Relaxed point defects in HfZrO4 (P-4m2)

Each is one defect in a periodic cell, named by the atoms that it adds and removes. Nearby atoms may have rearranged, and its site needn't be the most stable one. Unless it was free, the lattice is the bulk crystal's, which may come from another functional.

One interstitial Si atom (Hf10O40SiZr10, charge +2), loosely relaxed in r2SCAN:
61
Lattice="3.5889 7.1778 -5.2154 3.5889 7.1778 5.2154 7.1778 -3.5889 -5.2154" pbc="T T T"
O 9.429 3.677 -8.526
Zr 9.066 5.605 -7.798
Zr 8.909 1.878 -7.674
O 7.37 4.899 -6.962
O 7.088 1.808 -6.697
O 10.744 5.381 -6.645
O 8.929 0.062 -6.309
O 8.865 7.136 -6.314
O 12.483 7.244 -6.298
O 5.588 6.623 -6.143
O 9.023 3.263 -5.868
Hf 7.1 3.626 -5.305
Hf 7.181 0.06 -5.224
Hf 7.18 7.291 -5.199
Hf 10.727 7.34 -5.194
Hf 10.807 3.707 -5.035
O 7.32 5.403 -4.22
O 3.724 5.478 -4.224
Si 3.674 7.29 -4.208
O 7.226 1.875 -4.119
O 10.77 5.605 -4.146
O 7.011 8.993 -4.141
O 10.877 9.125 -4.107
O 7.22 -1.602 -3.987
O 5.329 0.123 -3.783
O 5.375 3.592 -3.786
O 8.963 7.364 -3.783
O 12.606 7.392 -3.776
O 5.166 7.25 -3.381
O 9.42 3.65 -3.242
Zr 5.246 1.864 -2.651
Zr 8.91 5.624 -2.714
Zr 8.723 1.771 -2.594
Zr 5.343 5.293 -2.59
Zr 8.928 9.059 -2.591
Zr 5.373 9.164 -2.525
O 3.596 5.206 -1.65
O 7.197 5.364 -1.592
O 10.776 5.544 -1.58
O 6.985 1.71 -1.516
O 3.496 1.77 -1.527
O 7.168 9.001 -1.511
O 5.361 3.568 -1.155
O 8.964 7.18 -1.141
O 8.931 10.796 -1.137
O 8.871 3.293 -0.87
O 5.401 7.178 -0.797
Hf 7.081 3.628 -0.076
Hf 7.24 7.25 -0.065
Hf 7.148 10.931 -0.058
Hf 3.561 3.681 -0.008
O 3.89 5.4 0.877
O 7.143 5.434 0.992
O 7.048 9.035 1.033
O 5.371 3.499 1.4
O 1.855 3.7 1.471
O 5.04 7.293 1.992
Zr 5.542 5.249 2.498
Zr 5.42 9.292 2.484
O 3.547 5.115 3.392
Hf 3.651 7.101 3.775

One interstitial Si atom (Hf10O40SiZr10, charge +4), loosely relaxed in r2SCAN:
61
Lattice="3.5889 7.1778 -5.2154 3.5889 7.1778 5.2154 7.1778 -3.5889 -5.2154" pbc="T T T"
O 8.948 3.938 -8.586
Zr 8.976 1.879 -7.829
Zr 8.971 5.35 -7.063
O 7.028 5.185 -6.673
O 10.914 5.535 -6.672
O 8.934 3.482 -6.024
O 9.019 7.229 -6.024
Hf 7.38 0.062 -5.326
Hf 6.965 3.555 -5.185
Hf 10.98 7.159 -5.189
Hf 7.203 7.235 -5.062
O 7.094 -1.813 -4.353
O 7.251 5.342 -4.212
O 3.5 5.441 -4.187
O 10.684 5.38 -4.202
O 7.073 1.708 -4.141
O 10.869 8.991 -4.139
O 7.21 9.054 -4.15
O 8.887 -0.091 -3.825
O 5.389 7.201 -3.788
O 5.35 3.569 -3.743
O 5.347 -0.41 -3.361
O 9.03 3.508 -3.435
O 8.901 7.217 -3.435
Zr 8.976 1.635 -2.699
Zr 8.969 9.085 -2.691
Zr 5.395 1.657 -2.614
Zr 5.339 5.382 -2.649
Zr 8.977 5.365 -2.579
Zr 5.438 8.936 -2.602
O 7.068 5.48 -1.666
O 10.895 5.323 -1.636
O 3.58 5.361 -1.55
O 7.22 8.689 -1.583
O 3.62 1.773 -1.541
O 7.264 1.82 -1.506
O 10.691 8.891 -1.51
O 5.36 3.519 -1.196
O 1.864 3.63 -1.206
O 1.964 -0.034 -1.141
O 5.207 7.181 -1.14
O 8.796 10.723 -1.136
O 5.562 10.769 -1.143
O 8.959 4.088 -0.588
O 8.987 6.666 -0.572
Hf 0.238 -0.047 -0.134
Hf 7.007 3.463 -0.073
Hf 3.612 3.572 -0.133
Hf 6.928 7.194 -0.139
Hf 7.177 10.745 0.137
Hf 3.571 7.086 0.16
Si 8.96 5.383 0.648
O 7.232 5.366 0.827
O 7.269 8.879 1.038
O 3.568 5.263 1.067
O 5.478 3.632 1.404
O 5.374 7.125 1.434
O 5.423 10.74 1.468
Zr 5.327 5.385 2.616
Zr 5.45 8.936 2.572
O 3.541 5.644 3.629

One interstitial Si atom (Hf10O40SiZr10), loosely relaxed in r2SCAN:
61
Lattice="3.5889 7.1778 -5.2154 3.5889 7.1778 5.2154 7.1778 -3.5889 -5.2154" pbc="T T T"
Si 10.662 3.745 -9.082
O 9.066 3.7 -8.534
Zr 8.903 5.722 -7.793
Zr 8.766 1.827 -7.669
O 7.261 5.077 -6.813
O 10.554 5.329 -6.574
O 8.821 0.061 -6.308
O 12.436 7.164 -6.326
O 8.924 7.256 -6.297
O 8.949 3.164 -5.866
Hf 7.029 3.579 -5.302
Hf 7.089 0.046 -5.237
Hf 10.705 7.271 -5.188
Hf 10.713 3.68 -5.05
Hf 7.26 7.173 -5.085
O 3.703 5.571 -4.41
O 7.49 9.065 -4.373
O 7.591 5.231 -4.255
O 10.862 9.051 -4.175
O 7.223 1.815 -4.132
O 10.879 5.524 -4.147
O 7.033 -1.454 -3.863
O 5.431 3.711 -3.769
O 12.63 7.373 -3.751
O 5.171 0.239 -3.713
O 9.082 7.214 -3.654
O 9.172 10.759 -3.678
O 6.164 7.199 -3.426
O 9.545 3.535 -3.217
Zr 8.818 1.623 -2.679
Zr 8.815 9.028 -2.668
Zr 5.318 2.003 -2.626
Zr 8.862 5.443 -2.555
Zr 5.265 5.522 -2.604
Zr 5.186 8.845 -2.501
O 3.522 1.962 -1.655
O 3.488 5.142 -1.75
O 7.099 1.803 -1.556
O 7.087 5.41 -1.552
O 10.817 5.432 -1.565
O 7.103 8.947 -1.574
O 10.57 8.957 -1.493
O 5.36 3.622 -1.104
O 8.872 10.763 -1.114
O 2.033 -0.239 -1.03
O 8.913 7.077 -1.025
O 5.273 7.189 -0.969
O 8.836 3.632 -0.881
Hf 3.492 3.638 -0.131
Hf 7.092 10.898 -0.1
Hf 7.053 3.649 -0.027
Hf 7.112 7.279 -0.019
O 3.901 5.354 0.833
O 7.07 9.13 0.934
O 7.201 5.457 1.025
O 1.94 3.531 1.45
O 5.421 7.264 1.619
Zr 5.42 9.194 2.441
Zr 5.505 5.339 2.464
O 3.543 5.138 3.421
Hf 3.642 7.059 4.149

One interstitial Si atom (Hf10O40SiZr10, charge +1, atomic moments summing to 0.8 μB), loosely relaxed in r2SCAN:
61
Lattice="3.5889 7.1778 -5.2154 3.5889 7.1778 5.2154 7.1778 -3.5889 -5.2154" pbc="T T T"
O 9.424 3.654 -8.573
Zr 9.043 5.578 -7.81
Zr 8.896 1.877 -7.662
O 7.38 4.861 -6.955
O 7.074 1.785 -6.688
O 10.731 5.302 -6.684
O 8.937 0.073 -6.268
O 8.885 7.102 -6.281
O 12.436 7.215 -6.281
O 5.637 6.655 -6.178
O 9.016 3.237 -5.87
Hf 7.095 3.627 -5.292
Hf 7.163 0.062 -5.226
Hf 7.198 7.29 -5.186
Hf 10.805 3.713 -5.076
Hf 10.717 7.356 -5.148
Si 3.661 7.256 -4.295
O 7.338 5.406 -4.227
O 3.727 5.454 -4.216
O 10.772 5.589 -4.173
O 7.226 1.878 -4.096
O 7.009 8.99 -4.128
O 10.888 9.14 -4.093
O 7.204 -1.622 -4.035
O 5.409 3.616 -3.756
O 12.584 7.395 -3.763
O 5.331 0.128 -3.736
O 8.976 7.362 -3.73
O 5.17 7.247 -3.451
O 9.458 3.642 -3.271
Zr 8.902 5.605 -2.671
Zr 5.261 1.89 -2.648
Zr 5.332 5.326 -2.578
Zr 8.894 9.078 -2.562
Zr 8.719 1.77 -2.548
Zr 5.346 9.143 -2.544
O 7.097 12.254 -1.786
O 3.588 5.218 -1.639
O 7.181 5.367 -1.602
O 10.748 5.606 -1.597
O 6.977 1.726 -1.474
O 3.524 1.787 -1.51
O 7.126 9.019 -1.505
O 5.359 3.592 -1.142
O 8.913 7.198 -1.083
O 8.923 10.767 -1.096
O 8.867 3.36 -0.93
O 5.402 7.15 -0.863
Hf 7.093 3.631 -0.078
Hf 7.122 10.922 -0.06
Hf 3.571 3.682 0.014
Hf 7.197 7.258 -0.007
O 3.898 5.417 0.884
O 7.186 5.416 0.982
O 7.099 9.075 1.036
O 5.344 3.48 1.399
O 1.848 3.698 1.501
O 5.202 7.338 1.865
Zr 5.509 5.277 2.502
Zr 5.43 9.279 2.503
Hf 3.72 7.112 3.645

One interstitial Si atom (Hf10O40SiZr10, charge +3, atomic moments summing to 0.7 μB), loosely relaxed in r2SCAN:
61
Lattice="3.5889 7.1778 -5.2154 3.5889 7.1778 5.2154 7.1778 -3.5889 -5.2154" pbc="T T T"
O 9.049 3.953 -8.571
Zr 8.955 1.878 -7.837
Zr 8.974 5.369 -7.059
O 7.032 5.247 -6.626
O 10.918 5.497 -6.641
O 8.929 3.498 -6.016
O 9.017 7.237 -6.011
Hf 7.367 0.067 -5.366
Hf 3.82 7.129 -5.3
Hf 10.959 7.161 -5.159
Hf 6.998 3.569 -5.149
Hf 7.161 7.21 -5.106
O 7.105 -1.781 -4.375
O 7.015 1.696 -4.177
O 3.51 5.42 -4.175
O 7.246 5.37 -4.172
O 10.694 5.358 -4.187
O 7.209 9.022 -4.171
O 10.934 9.033 -4.175
O 8.87 -0.085 -3.886
O 5.39 7.202 -3.777
O 5.347 3.58 -3.744
O 5.334 -0.397 -3.356
O 8.95 3.504 -3.431
O 8.977 7.224 -3.425
Zr 9.011 1.609 -2.708
Zr 8.936 9.122 -2.709
Zr 5.401 1.667 -2.617
Zr 5.329 5.399 -2.65
Zr 8.973 5.363 -2.577
Zr 5.509 8.997 -2.582
O 7.057 5.348 -1.625
O 10.882 5.369 -1.641
O 3.596 1.754 -1.548
O 7.252 1.821 -1.541
O 3.579 5.395 -1.549
O 7.272 8.647 -1.536
O 10.694 8.907 -1.544
O 5.304 3.492 -1.231
O 1.869 3.651 -1.23
O 1.918 -0.005 -1.137
O 5.264 7.151 -1.14
O 8.832 10.735 -1.114
O 5.537 10.765 -1.116
O 8.981 4.077 -0.57
O 8.964 6.641 -0.571
Hf 6.983 3.487 -0.156
Hf 3.586 3.566 -0.121
Hf 6.95 7.18 -0.083
Hf 3.607 7.102 0.101
Hf 7.184 10.738 0.133
Si 8.978 5.354 0.664
O 7.264 5.329 0.859
O 3.555 5.296 1.042
O 7.265 8.885 1.047
O 5.487 3.638 1.327
O 5.378 7.109 1.435
O 5.422 10.731 1.469
Zr 5.264 5.319 2.634
Zr 5.432 8.911 2.566
O 3.501 5.68 3.666
